Relaxed point defects in Hf3ZnN (Cmcm)

Each is one defect in a periodic cell, named by the atoms that it adds and removes. Nearby atoms may have rearranged, and its site needn't be the most stable one. Unless it was free, the lattice is the bulk crystal's, which may come from another functional.

Cu in place of one Hf atom (CuHf35N12Zn12), relaxed in r2SCAN:
60
Lattice="-9.943 0 0 4.9715 5.6111 8.7623 0 22.4442 17.5247" pbc="T T T"
N 0 0.016 0.015
Zn -4.972 2.782 2.193
Hf -6.64 4.153 3.963
Hf -3.303 4.153 3.963
Hf 0 4.173 4.038
N -8.286 5.614 4.398
N -1.657 5.614 4.398
Hf -4.972 5.089 6.571
Hf -1.682 5.078 6.592
Hf 1.682 5.078 6.592
Hf 0 7.075 8.344
Hf -6.623 7.066 8.351
Hf -3.32 7.066 8.351
N -1.649 5.637 8.782
N 1.649 5.637 8.782
Cu -4.972 9.318 9.011
Hf -1.653 9.783 9.168
Hf 1.653 9.783 9.168
Zn -3.418 8.454 10.919
Zn 3.418 8.454 10.919
Hf -6.622 11.695 10.916
Hf -3.321 11.695 10.916
Hf 0 11.766 10.949
Zn -4.972 13.944 10.952
Zn -8.256 13.966 10.954
Zn -1.687 13.966 10.954
Hf -6.624 15.396 12.736
Hf -3.319 15.396 12.736
Hf 0 15.406 12.718
N 0 11.217 13.133
N -8.293 16.83 13.16
N -4.972 16.836 13.164
N -1.65 16.83 13.16
Hf -4.972 12.666 13.547
Hf -1.663 12.657 13.537
Hf 1.663 12.657 13.537
Zn -3.287 14.061 15.331
Zn 0 14.054 15.304
Zn 3.287 14.061 15.331
Hf -4.972 16.281 15.335
Hf -1.66 16.276 15.361
Hf 1.66 16.276 15.361
Hf 0 18.177 17.145
Hf -6.594 18.321 17.098
Hf -3.35 18.321 17.098
N -4.972 16.843 17.516
N -1.727 16.918 17.5
N 1.727 16.918 17.5
Hf -1.658 21.021 17.945
Hf 1.658 21.021 17.945
Hf -4.972 21.031 17.971
Hf 0 22.97 19.741
Hf -6.686 23.05 19.729
Hf -3.257 23.05 19.729
Hf -4.972 23.895 22.327
Hf -1.657 23.893 22.339
Hf 1.657 23.893 22.339
Zn -3.349 25.301 24.112
Zn 0 25.337 24.096
Zn 3.349 25.301 24.112

Cu in place of one Zn atom (CuHf36N12Zn11), relaxed in r2SCAN:
60
Lattice="-9.943 0 0 4.9715 5.6111 8.7623 0 22.4442 17.5247" pbc="T T T"
Zn -8.286 2.76 2.191
Zn -4.972 2.76 2.191
Zn -1.657 2.76 2.191
Hf -6.635 4.171 3.967
Hf -3.308 4.171 3.967
Hf 0 4.175 3.967
N -4.972 5.609 4.381
Hf -4.972 5.068 6.573
Hf -1.657 5.066 6.574
Hf 1.657 5.066 6.574
Hf -6.631 7.05 8.354
Hf -3.313 7.05 8.354
Hf 0 7.052 8.354
N 0 11.22 8.763
Hf -4.972 9.786 9.177
Hf -1.664 9.782 9.177
Hf 1.664 9.782 9.177
Hf -6.604 11.806 10.953
Hf -3.339 11.806 10.953
Hf 0 11.756 10.953
Zn -8.309 13.987 10.953
Cu -4.972 14.011 10.953
Zn -1.634 13.987 10.953
Hf -6.61 15.373 12.707
Hf -3.333 15.373 12.707
Hf 0 15.389 12.741
N -3.314 11.229 13.141
N 3.314 11.229 13.141
N -8.281 16.827 13.143
N -4.972 16.831 13.144
N -1.662 16.827 13.143
Hf -4.972 12.669 13.561
Hf -1.657 12.664 13.56
Hf 1.657 12.664 13.56
Zn -3.314 14.072 15.337
Zn 0 14.068 15.339
Zn 3.314 14.072 15.337
Hf -4.972 16.29 15.333
Hf -1.657 16.289 15.332
Hf 1.657 16.289 15.332
Hf -6.629 18.275 17.109
Hf -3.314 18.275 17.109
Hf 0 18.28 17.107
N -1.658 16.84 17.528
N 1.658 16.84 17.528
N -6.633 22.438 17.525
N -3.31 22.438 17.525
N 0 22.442 17.525
Hf -4.972 21 17.927
Hf -1.639 20.984 17.961
Hf 1.639 20.984 17.961
Hf -6.632 22.978 19.715
Hf -3.311 22.978 19.715
Hf 0 22.988 19.715
Hf -4.972 23.885 22.314
Hf -1.659 23.883 22.314
Hf 1.659 23.883 22.314
Zn -3.314 25.294 24.093
Zn 0 25.29 24.092
Zn 3.314 25.294 24.093

Cu in place of one N atom (CuHf36N11Zn12), relaxed in r2SCAN:
60
Lattice="-9.943 0 0 4.9715 5.6111 8.7623 0 22.4442 17.5247" pbc="T T T"
N -6.583 0.002 0.002
N -3.352 0.002 0.002
Zn -8.291 2.792 2.183
Zn -4.967 2.772 2.191
Zn -1.644 2.792 2.182
Hf -6.65 4.16 3.96
Hf -3.285 4.16 3.96
Hf 0.004 4.158 3.97
Hf -4.967 5.028 6.414
Hf -1.656 5.047 6.562
Hf 1.664 5.047 6.562
Hf 0.004 7.055 8.338
Hf -6.833 7.174 8.291
Hf -3.102 7.174 8.291
Cu -4.967 5.617 8.764
N -6.624 11.224 8.764
N -3.31 11.224 8.764
Hf -4.968 9.774 9.172
Hf -1.672 9.78 9.177
Hf 1.681 9.78 9.177
Hf 0.004 11.717 10.937
Hf -6.608 11.792 10.945
Hf -3.326 11.791 10.945
Zn -8.36 13.945 11.006
Zn -1.574 13.945 11.006
Zn -4.967 14.023 10.964
Hf 0.004 15.422 12.727
Hf -6.643 15.391 12.762
Hf -3.291 15.391 12.762
N -3.315 11.224 13.137
N 0.004 11.238 13.088
N 3.324 11.224 13.137
N -8.286 16.836 13.153
N -4.968 16.822 13.203
N -1.648 16.836 13.153
Hf -1.672 12.669 13.528
Hf 1.681 12.669 13.528
Hf -4.967 12.638 13.563
Zn 0.005 14.035 15.326
Zn -3.391 14.115 15.283
Zn 3.399 14.115 15.283
Hf -1.637 16.267 15.345
Hf 1.645 16.267 15.345
Hf -4.967 16.344 15.354
Hf -6.644 18.28 17.113
Hf -3.291 18.28 17.113
Hf 0.004 18.284 17.118
N -4.967 16.836 17.526
Hf -1.859 20.888 17.997
Hf 1.867 20.887 17.998
Hf -4.968 21.004 17.952
Hf -6.628 23.012 19.728
Hf -3.307 23.012 19.728
Hf 0.004 23.033 19.877
Hf -4.967 23.901 22.32
Hf -1.679 23.9 22.331
Hf 1.688 23.9 22.331
Zn -3.32 25.268 24.108
Zn 0.004 25.287 24.099
Zn 3.329 25.268 24.108

One interstitial He atom (HeHf30N10Zn10), relaxed in r2SCAN with the lattice free:
51
Lattice="0 0.0051 8.7689 8.2896 -5.6353 -0.0033 16.5792 0 0" pbc="T T T"
N 14.895 -5.625 0.01
N 21.582 -5.625 0.01
N 3.312 -0.056 0.003
N 16.586 -0.056 0.003
Hf 4.97 -1.462 0.428
Hf 14.927 -1.462 0.428
Hf 18.238 -1.51 0.431
Hf 8.193 -1.421 0.457
Hf 11.704 -1.421 0.457
Hf 8.308 -5.102 2.193
Hf 11.59 -5.102 2.193
Hf 14.896 -5.086 2.208
Hf 18.238 -5.112 2.19
Hf 21.581 -5.086 2.208
Zn 6.632 -2.876 2.221
Zn 13.266 -2.876 2.221
Zn 16.566 -2.884 2.205
Zn 19.911 -2.884 2.205
Zn 9.949 -2.892 2.337
Hf 4.967 -1.453 3.982
Hf 14.931 -1.453 3.982
Hf 18.238 -1.463 3.969
Hf 8.278 -1.442 3.983
Hf 11.62 -1.442 3.983
N 3.306 -0.014 4.399
N 6.623 -0.001 4.396
N 9.949 0 4.376
N 13.275 -0.001 4.396
N 16.591 -0.014 4.399
Hf 6.649 -4.197 4.811
Hf 13.249 -4.197 4.811
Hf 16.571 -4.186 4.792
Hf 19.905 -4.186 4.792
Hf 9.949 -4.213 4.866
Zn 5 -2.798 6.588
Zn 8.299 -2.753 6.579
Zn 11.599 -2.753 6.579
Zn 14.898 -2.798 6.588
Zn 18.238 -2.816 6.584
Hf 3.326 -0.608 6.577
Hf 16.572 -0.608 6.577
Hf 6.623 -0.54 6.584
Hf 9.949 -0.483 6.555
Hf 13.275 -0.54 6.584
Hf 9.949 -4.306 8.324
Hf 6.675 -4.195 8.361
Hf 13.223 -4.195 8.361
Hf 16.57 -4.19 8.371
Hf 19.907 -4.19 8.371
He 9.949 -2.362 8.724
N 9.949 -0.024 8.767

One interstitial B atom (BHf42N14Zn14), relaxed in r2SCAN with the lattice free:
71
Lattice="0 0.0185 8.7674 11.5796 5.6635 0.0119 23.1593 22.6542 0.0478" pbc="T T T"
N 8.28 5.649 0.023
N 18.19 16.976 0.047
N 13.235 11.337 0.081
N 16.546 11.325 0.051
N 21.505 16.989 0.063
Hf 6.607 4.203 0.447
Hf 16.547 15.523 0.444
Hf 11.577 9.89 0.47
Hf 14.894 9.89 0.47
Hf 19.864 15.53 0.47
Hf 24.815 21.18 0.468
Hf 33.083 26.85 0.468
Zn 4.924 2.759 2.226
Hf 8.269 6.191 2.213
Hf 11.589 6.166 2.194
Zn 9.967 8.422 2.238
Zn 13.235 8.406 2.18
Hf 13.235 11.926 2.228
Hf 16.563 11.872 2.238
Zn 14.92 14.121 2.223
Zn 18.217 14.105 2.232
Hf 18.201 17.518 2.237
Hf 21.488 17.536 2.25
Zn 23.131 19.784 2.235
Hf 26.461 23.157 2.23
Zn 31.413 25.432 2.256
Hf 6.591 4.203 4.008
Hf 11.628 9.9 4.025
Hf 14.843 9.9 4.025
Hf 16.568 15.51 4.01
Hf 19.879 15.53 4.032
Hf 24.815 21.161 3.995
Hf 33.062 26.837 4.034
N 8.27 5.644 4.405
N 16.539 11.347 4.427
N 13.235 11.501 4.381
N 18.2 16.971 4.429
N 21.512 17.011 4.439
N 23.109 22.586 4.424
N 26.522 22.586 4.424
Hf 1.656 1.275 4.75
Hf 9.926 7.078 4.819
Hf 14.921 12.825 4.82
Hf 18.223 12.776 4.828
Hf 19.828 18.439 4.84
Hf 23.129 18.489 4.831
Hf 28.125 24.069 4.855
B 13.235 8.992 5.497
Zn 3.355 2.906 6.606
Hf 8.242 5.118 6.604
Zn 11.536 8.569 6.618
Hf 16.569 10.828 6.624
Hf 13.235 10.955 6.648
Zn 16.592 14.193 6.617
Zn 19.86 14.213 6.617
Hf 18.229 16.445 6.628
Hf 21.482 16.491 6.636
Zn 24.815 19.83 6.632
Zn 21.459 19.856 6.629
Hf 23.162 22.043 6.625
Hf 26.468 22.043 6.625
Zn 29.77 25.54 6.641
Hf 1.656 1.443 8.27
Hf 9.937 7.119 8.373
Hf 14.917 12.815 8.411
Hf 18.209 12.789 8.407
Hf 19.841 18.452 8.419
Hf 23.133 18.478 8.423
Hf 28.113 24.11 8.409
N 23.164 22.651 8.801
N 26.466 22.651 8.801

One interstitial C atom (CHf42N14Zn14), relaxed in r2SCAN with the lattice free:
71
Lattice="0 0 8.7438 11.5722 5.6696 0 23.1443 22.6786 -0.0001" pbc="T T T"
N 8.253 5.683 0.008
N 16.524 11.358 0.017
N 18.203 17.022 0.008
N 21.505 17.028 0.017
Hf 6.588 4.231 0.437
Hf 16.579 15.561 0.395
Hf 19.869 15.57 0.437
Hf 24.801 21.183 0.423
Hf 33.022 26.901 0.394
Hf 11.648 9.927 0.548
Hf 14.809 9.927 0.548
Zn 4.946 2.737 2.201
Hf 11.535 6.094 2.201
Hf 8.251 6.216 2.201
Zn 13.228 8.08 2.201
Zn 9.939 8.406 2.201
C 13.228 9.968 2.201
Hf 16.574 11.929 2.201
Hf 13.228 12.13 2.201
Zn 18.193 14.149 2.201
Zn 15.003 14.212 2.201
Hf 18.206 17.555 2.201
Hf 21.455 17.598 2.201
Zn 23.026 19.882 2.201
Hf 26.494 23.103 2.201
Zn 31.408 25.489 2.201
Hf 11.648 9.927 3.854
Hf 14.809 9.927 3.854
Hf 6.588 4.231 3.965
Hf 16.579 15.561 4.007
Hf 19.869 15.57 3.965
Hf 24.801 21.183 3.979
Hf 33.022 26.901 4.007
N 8.253 5.683 4.394
N 16.524 11.358 4.385
N 18.203 17.022 4.394
N 21.505 17.028 4.385
N 23.145 22.652 4.403
N 26.457 22.652 4.403
N 13.228 11.463 4.46
Hf 1.656 1.406 4.83
Hf 9.932 7.125 4.801
Hf 14.889 12.815 4.818
Hf 18.197 12.812 4.809
Hf 19.833 18.481 4.809
Hf 23.14 18.485 4.818
Hf 28.097 24.134 4.801
Zn 3.297 2.907 6.573
Hf 8.24 5.139 6.573
Zn 11.587 8.577 6.573
Hf 13.228 10.796 6.573
Hf 16.516 10.798 6.573
Zn 16.566 14.24 6.573
Zn 19.872 14.239 6.573
Hf 18.217 16.478 6.573
Hf 21.513 16.468 6.573
Zn 21.463 19.909 6.573
Zn 24.801 19.913 6.573
Hf 23.141 22.107 6.573
Hf 26.46 22.107 6.573
Zn 29.729 25.578 6.573
Hf 1.656 1.406 8.316
Hf 9.932 7.125 8.345
Hf 14.889 12.815 8.327
Hf 18.197 12.812 8.337
Hf 19.833 18.481 8.337
Hf 23.14 18.485 8.327
Hf 28.097 24.134 8.344
N 13.228 11.463 8.686
N 23.145 22.652 8.743
N 26.457 22.652 8.743

One interstitial Cl atom (ClHf42N14Zn14), relaxed in r2SCAN with the lattice free:
71
Lattice="0 -0.0115 8.789 11.6157 5.6819 -0.0075 23.2314 22.7278 -0.0302" pbc="T T T"
Hf 11.628 10.175 0.342
Hf 6.614 4.197 0.386
Hf 14.952 9.936 0.372
Hf 16.643 15.561 0.371
Hf 19.92 15.618 0.365
Hf 24.937 21.216 0.365
Hf 33.166 26.898 0.358
Cl 11.628 7.971 0.989
Zn 4.949 2.788 2.192
Hf 8.263 6.118 2.183
Hf 16.642 11.911 2.173
Hf 13.289 11.963 2.188
Zn 14.999 14.159 2.167
Zn 18.307 14.152 2.177
Hf 18.23 17.593 2.165
Hf 21.583 17.645 2.181
Zn 23.244 19.872 2.178
Hf 26.609 23.164 2.16
Zn 31.489 25.523 2.152
Hf 11.628 5.97 2.27
Zn 9.622 8.441 2.326
Zn 13.635 8.441 2.326
Hf 11.628 9.894 3.928
Hf 6.629 4.207 3.97
Hf 14.968 9.947 4.021
Hf 16.628 15.571 3.955
Hf 19.904 15.629 4.014
Hf 24.953 21.191 3.98
Hf 33.15 26.873 3.973
N 8.311 5.638 4.39
N 13.29 11.363 4.365
N 16.615 11.382 4.373
N 21.582 17.045 4.357
N 18.257 17.064 4.366
N 23.244 22.639 4.41
N 26.561 22.684 4.368
Hf 1.661 1.392 4.822
Hf 9.98 7.074 4.815
Hf 14.955 12.832 4.78
Hf 18.292 12.809 4.768
Hf 19.917 18.514 4.772
Hf 23.244 18.489 4.783
Hf 28.196 24.173 4.753
Zn 11.628 8.587 6.53
Hf 26.605 22.116 6.544
Zn 29.835 25.585 6.544
Zn 3.326 2.894 6.587
Hf 8.268 5.07 6.567
Hf 13.27 10.838 6.558
Hf 16.618 10.823 6.561
Zn 16.653 14.221 6.56
Zn 19.931 14.258 6.572
Hf 18.254 16.505 6.553
Hf 21.602 16.52 6.55
Zn 21.56 19.894 6.553
Zn 24.928 19.894 6.553
Hf 23.244 22.083 6.557
Hf 1.732 1.36 8.317
Hf 9.909 7.042 8.31
Hf 14.968 12.826 8.347
Hf 18.275 12.785 8.346
Hf 19.904 18.508 8.34
Hf 23.244 18.569 8.318
Hf 28.213 24.149 8.331
N 21.54 17.119 8.744
N 23.244 22.533 8.718
N 26.584 22.662 8.736
N 8.288 5.616 8.758
N 13.332 11.437 8.751
N 16.599 11.351 8.762
N 18.273 17.033 8.754

One interstitial O atom (Hf42N14OZn14), relaxed in r2SCAN with the lattice free:
71
Lattice="0 0 8.8007 11.6056 5.6194 0 23.2112 22.4774 0" pbc="T T T"
N 8.292 5.594 0.014
N 13.292 11.201 0.03
N 16.539 11.201 0.03
N 21.539 16.833 0.014
N 18.231 16.852 0.018
N 23.205 22.471 0.018
N 26.521 22.462 0.007
Hf 6.633 4.157 0.426
Hf 11.592 9.776 0.426
Hf 16.573 15.397 0.412
Hf 19.888 15.397 0.427
Hf 24.863 21.017 0.412
Hf 33.154 26.635 0.427
Hf 14.915 9.734 0.496
Zn 5.011 2.73 2.215
Hf 8.28 6.142 2.215
Hf 11.593 6.128 2.215
Zn 13.214 8.35 2.215
Zn 9.95 8.376 2.215
Hf 13.203 11.762 2.215
Hf 16.627 11.762 2.215
Zn 14.915 14.038 2.215
Zn 18.232 14.006 2.215
Hf 18.237 17.367 2.215
Hf 21.551 17.38 2.215
Zn 23.204 19.625 2.215
Hf 26.521 23.007 2.215
Zn 31.486 25.234 2.215
Hf 14.915 9.734 3.935
Hf 6.633 4.157 4.005
Hf 11.592 9.776 4.005
Hf 16.573 15.397 4.019
Hf 19.888 15.397 4.004
Hf 24.863 21.017 4.019
Hf 33.154 26.635 4.004
N 8.292 5.594 4.417
N 13.292 11.201 4.401
N 16.539 11.201 4.401
N 21.539 16.833 4.417
N 18.231 16.852 4.413
N 23.205 22.471 4.413
N 26.521 22.462 4.424
Hf 14.915 12.703 4.708
Hf 1.662 1.428 4.836
Hf 9.927 7.056 4.828
Hf 18.25 12.654 4.818
Hf 19.904 18.295 4.828
Hf 23.186 18.274 4.818
Hf 28.169 23.905 4.836
Zn 3.31 2.883 6.616
Hf 8.301 5.043 6.616
Zn 11.604 8.436 6.616
Hf 13.237 10.706 6.616
Hf 16.594 10.706 6.616
O 14.915 11.962 6.616
Zn 16.697 14.117 6.616
Zn 19.856 14.079 6.616
Hf 21.53 16.282 6.616
Hf 18.261 16.351 6.616
Zn 21.58 19.699 6.616
Zn 24.739 19.736 6.616
Hf 26.521 21.898 6.616
Hf 23.175 21.971 6.616
Zn 29.832 25.294 6.616
Hf 1.662 1.428 8.396
Hf 9.927 7.056 8.404
Hf 18.25 12.654 8.414
Hf 19.904 18.295 8.404
Hf 23.186 18.274 8.414
Hf 28.169 23.905 8.396
Hf 14.915 12.703 8.523

One interstitial F atom (FHf42N14Zn14), relaxed in r2SCAN with the lattice free:
71
Lattice="0 0 8.7874 11.6108 5.6259 0 23.2216 22.5038 0" pbc="T T T"
N 8.302 5.603 0.009
N 11.606 5.624 0.011
N 18.253 16.876 0.011
N 21.558 16.855 0.009
N 26.541 22.507 0.007
Hf 6.648 4.163 0.426
Hf 11.601 9.789 0.426
Hf 16.578 15.428 0.407
Hf 19.906 15.417 0.418
Hf 24.893 21.054 0.407
Hf 33.175 26.669 0.418
Hf 14.93 9.759 0.461
Zn 5.008 2.751 2.204
Hf 11.612 6.148 2.204
Hf 8.268 6.155 2.204
Zn 9.948 8.381 2.204
Zn 13.241 8.377 2.204
Hf 13.227 11.776 2.204
Hf 16.633 11.776 2.204
Zn 18.246 14.024 2.204
Zn 14.93 14.058 2.204
Hf 18.247 17.4 2.204
Hf 21.592 17.407 2.204
Zn 23.225 19.65 2.204
Hf 26.541 23.059 2.204
Zn 31.523 25.259 2.204
Hf 14.93 9.759 3.947
Hf 6.648 4.163 3.982
Hf 11.601 9.789 3.982
Hf 16.578 15.428 4
Hf 19.906 15.417 3.99
Hf 24.893 21.054 4
Hf 33.175 26.669 3.99
N 8.302 5.603 4.399
N 11.606 5.624 4.396
N 13.32 11.215 4.416
N 16.539 11.215 4.416
N 18.253 16.876 4.396
N 21.558 16.855 4.399
N 26.541 22.507 4.4
Hf 14.93 12.768 4.645
Hf 1.668 1.439 4.818
Hf 9.921 7.063 4.802
Hf 18.242 12.665 4.82
Hf 19.938 18.314 4.802
Hf 23.229 18.291 4.82
Hf 28.192 23.943 4.818
Zn 3.319 2.872 6.598
Hf 8.291 5.046 6.598
Zn 11.565 8.405 6.598
Hf 13.146 10.605 6.598
Hf 16.714 10.605 6.598
F 14.93 11.848 6.598
Zn 19.877 14.102 6.598
Zn 16.666 14.151 6.598
Hf 21.569 16.298 6.598
Hf 18.262 16.378 6.598
Zn 21.593 19.728 6.598
Zn 24.804 19.777 6.598
Hf 26.541 21.948 6.598
Hf 23.208 22.004 6.598
Zn 29.905 25.283 6.598
Hf 1.668 1.439 8.377
Hf 9.921 7.063 8.393
Hf 18.242 12.665 8.375
Hf 19.938 18.314 8.393
Hf 23.229 18.291 8.375
Hf 28.192 23.943 8.377
Hf 14.93 12.768 8.55
N 13.32 11.215 8.779
N 16.539 11.215 8.779

One interstitial Mg atom (Hf42MgN14Zn14), relaxed in r2SCAN with the lattice free:
71
Lattice="0 0 8.8304 -11.6089 5.6803 0 23.2145 -22.7279 0.0001" pbc="T T T"
Hf 16.621 -18.482 0.318
Hf 8.326 -12.776 0.292
Hf 11.724 -12.763 0.259
Hf 6.65 -7.227 0.348
Hf 3.389 -7.125 0.329
Hf -1.564 -1.553 0.336
Hf -9.867 4.164 0.384
Zn 20.123 -20.198 2.19
Zn 17.876 -19.914 2.19
Hf 11.702 -16.727 2.19
Hf 14.968 -16.61 2.19
Mg 13.348 -14.254 2.19
Zn 10.695 -14.232 2.19
Hf 10.001 -10.859 2.19
Hf 6.679 -10.828 2.19
Zn 4.954 -8.591 2.19
Zn 8.358 -8.575 2.19
Hf 5.012 -5.265 2.19
Hf 1.78 -5.137 2.19
Zn 0.062 -2.911 2.19
Hf -3.269 0.072 2.19
Zn -8.136 2.798 2.19
Hf 6.65 -7.227 4.032
Hf -1.564 -1.553 4.043
Hf -9.867 4.164 3.996
Hf 16.621 -18.482 4.061
Hf 8.326 -12.776 4.088
Hf 11.724 -12.763 4.12
Hf 3.389 -7.125 4.051
N 14.964 -17.066 4.418
N 6.668 -11.354 4.401
N 10.024 -11.365 4.398
N 5.055 -5.693 4.405
N 1.747 -5.642 4.411
N -3.25 -0.111 4.43
N 0.065 -0.063 4.418
Hf 21.606 -21.336 4.743
Hf -4.855 1.41 4.743
Hf 13.303 -15.645 4.849
Hf 5.002 -9.908 4.8
Hf 8.342 -9.912 4.8
Hf 0.068 -4.207 4.799
Hf 3.408 -4.22 4.812
Zn 19.981 -19.883 6.605
Hf 14.994 -17.628 6.605
Zn 11.598 -14.179 6.605
Hf 6.685 -11.866 6.605
Hf 10.003 -11.854 6.605
Zn 3.367 -8.46 6.605
Zn 6.677 -8.531 6.605
Hf 1.742 -6.165 6.605
Hf 5.049 -6.209 6.605
Zn -1.61 -2.867 6.605
Zn 1.737 -2.835 6.605
Hf -3.254 -0.602 6.605
Hf 0.057 -0.604 6.605
Zn -6.485 2.842 6.605
Hf 13.303 -15.645 8.361
Hf 5.002 -9.908 8.41
Hf 8.342 -9.912 8.41
Hf 0.068 -4.207 8.411
Hf 3.408 -4.22 8.398
Hf 21.606 -21.336 8.467
Hf -4.855 1.41 8.466
N 14.964 -17.066 8.792
N 6.668 -11.354 8.809
N 10.024 -11.365 8.812
N 5.055 -5.693 8.805
N 1.747 -5.642 8.799
N -3.25 -0.111 8.78
N 0.065 -0.063 8.792

One interstitial P atom (Hf42N14PZn14), relaxed in r2SCAN with the lattice free:
71
Lattice="0.0019 -0.0051 8.8696 11.6946 5.6119 -0.0007 23.3891 22.4477 -0.008" pbc="T T T"
N 13.395 11.208 0.026
N 16.708 11.2 0.026
N 18.426 16.826 0.028
N 21.738 16.822 0.015
N 26.81 22.425 0.025
N 8.348 5.583 0.064
P 23.434 22.36 0.065
Hf 6.681 4.149 0.434
Hf 11.722 9.764 0.447
Hf 15.047 9.767 0.431
Hf 16.766 15.369 0.441
Hf 20.08 15.385 0.415
Hf 25.307 20.884 0.499
Hf 33.254 26.47 0.565
Zn 10.021 8.443 2.241
Zn 13.436 8.394 2.237
Hf 13.361 11.749 2.241
Hf 16.756 11.715 2.248
Zn 18.408 14 2.245
Hf 18.365 17.321 2.247
Hf 21.786 17.378 2.244
Zn 5.06 2.774 2.252
Hf 8.28 6.136 2.262
Zn 15.124 13.933 2.298
Zn 23.459 19.6 2.251
Hf 26.824 22.976 2.26
Zn 31.659 25.137 2.285
Hf 11.781 6.211 2.393
Hf 11.729 9.758 4.045
Hf 33.405 26.545 3.974
Hf 6.699 4.154 4.072
Hf 15.051 9.764 4.055
Hf 16.749 15.373 4.058
Hf 20.076 15.376 4.067
Hf 25.127 20.986 4.052
N 8.376 5.583 4.436
N 23.402 22.423 4.431
N 13.398 11.212 4.46
N 16.706 11.198 4.465
N 18.427 16.824 4.462
N 21.736 16.816 4.471
N 26.783 22.419 4.465
Hf 10.007 7.061 4.748
Hf 18.355 12.653 4.833
Hf 1.774 1.436 4.865
Hf 15.049 12.648 4.883
Hf 20.087 18.254 4.88
Hf 23.412 18.252 4.896
Hf 28.442 23.875 4.871
Hf 23.356 21.954 6.527
Zn 3.43 2.858 6.649
Hf 8.374 5.153 6.663
N 10.026 6.486 6.666
Zn 11.793 8.412 6.676
Hf 13.38 10.661 6.679
Hf 16.722 10.687 6.679
Zn 16.761 14.029 6.677
Zn 19.948 14.072 6.66
Hf 18.359 16.313 6.676
Hf 21.781 16.252 6.679
Zn 21.726 19.71 6.674
Zn 25.079 19.663 6.683
Hf 26.847 21.869 6.663
Zn 30.109 25.283 6.677
Hf 1.884 1.483 8.447
Hf 15.049 12.646 8.483
Hf 18.352 12.644 8.509
Hf 20.093 18.255 8.477
Hf 23.413 18.252 8.455
Hf 28.454 23.872 8.473
Hf 9.9 7.098 8.577
